Relaxed structures: R-3m PtCoO2(01-12) on P21/c HfO2(11-1)

5 cells of PtCoO2(01-12) on 2 of HfO2(11-1), with [20-2-1] along [101]; the film is strained by +3.2% and −2.5% in the plane and +0.2% along its normal. The learned potential PET-MAD placed the film on the substrate, for up to three pairs of terminations. DFT then relaxed up to 6 Å on each side of the interface, with the rest of the substrate held and the rest of the film rigid, and the same atoms of each slab alone.

The strained slab of R-3m PtCoO2(01-12) alone (25 Co, 50 O and 25 Pt atoms), relaxed in r2SCAN+rVV10:
100
Lattice="6.7011 0 0 -0.268 13.0119 0 0 0 24" pbc="T T F"
O 5.258 0.932 6.797
O 6.544 3.534 6.797
O 1.13 6.137 6.797
O 2.417 8.739 6.797
O 3.703 11.341 6.797
Co 0.124 1.778 7.329
Co 1.411 4.381 7.329
Co 2.698 6.983 7.329
Co 3.984 9.585 7.329
Co 5.271 12.188 7.329
Pt 3.581 1.731 7.391
Pt 4.868 4.334 7.391
Pt 6.154 6.936 7.391
Pt 0.74 9.538 7.391
Pt 2.026 12.141 7.391
O 1.819 2.565 7.826
O 3.106 5.167 7.826
O 4.392 7.769 7.826
O 5.679 10.372 7.826
O 0.264 12.974 7.826
O 6.444 1.968 9.137
O 1.029 4.571 9.137
O 2.316 7.173 9.137
O 3.603 9.775 9.137
O 4.889 12.378 9.137
Co 0.089 0.181 9.643
Co 1.376 2.783 9.643
Co 2.663 5.386 9.643
Co 3.949 7.988 9.643
Co 5.236 10.59 9.643
Pt 3.443 0.18 9.685
Pt 4.73 2.783 9.685
Pt 6.016 5.385 9.685
Pt 0.602 7.987 9.685
Pt 1.888 10.59 9.685
O 1.72 0.998 10.194
O 3.007 3.6 10.194
O 4.294 6.202 10.194
O 5.58 8.805 10.194
O 0.166 11.407 10.194
O 6.319 0.414 11.47
O 0.905 3.016 11.47
O 2.191 5.619 11.47
O 3.478 8.221 11.47
O 4.765 10.823 11.47
Co 1.247 1.231 12.001
Pt 4.598 1.231 12.001
Co 2.533 3.834 12.001
Pt 5.885 3.834 12.001
Pt 0.47 6.436 12.001
Co 3.82 6.436 12.001
Pt 1.757 9.039 12.001
Co 5.106 9.038 12.001
Pt 3.043 11.641 12.001
Co 6.393 11.641 12.001
O 2.874 2.049 12.529
O 4.161 4.651 12.529
O 5.448 7.254 12.529
O 0.033 9.856 12.529
O 1.32 12.458 12.529
O 0.773 1.464 13.801
O 2.06 4.067 13.801
O 3.346 6.669 13.801
O 4.633 9.272 13.801
O 5.92 11.874 13.801
Co 2.395 2.285 14.348
Pt 5.749 2.284 14.306
Pt 0.334 4.886 14.306
Co 3.682 4.888 14.348
Pt 1.621 7.489 14.306
Co 4.968 7.49 14.348
Pt 2.908 10.091 14.306
Co 6.255 10.093 14.348
Co 0.84 12.695 14.348
Pt 4.194 12.694 14.306
O 2.738 0.499 14.861
O 4.024 3.102 14.861
O 5.311 5.704 14.861
O -0.104 8.307 14.861
O 1.183 10.909 14.861
O 1.934 2.513 16.174
O 3.22 5.115 16.174
O 4.507 7.717 16.174
O 5.793 10.32 16.174
O 0.379 12.922 16.174
Pt 5.589 0.742 16.601
Pt 0.175 3.344 16.601
Pt 1.462 5.947 16.601
Pt 2.748 8.549 16.601
Pt 4.035 11.151 16.601
Co 2.342 0.697 16.657
Co 3.629 3.3 16.657
Co 4.916 5.902 16.657
Co 6.202 8.505 16.657
Co 0.788 11.107 16.657
O 3.913 1.543 17.182
O 5.2 4.145 17.182
O 6.486 6.748 17.182
O 1.072 9.35 17.182
O 2.358 11.952 17.182
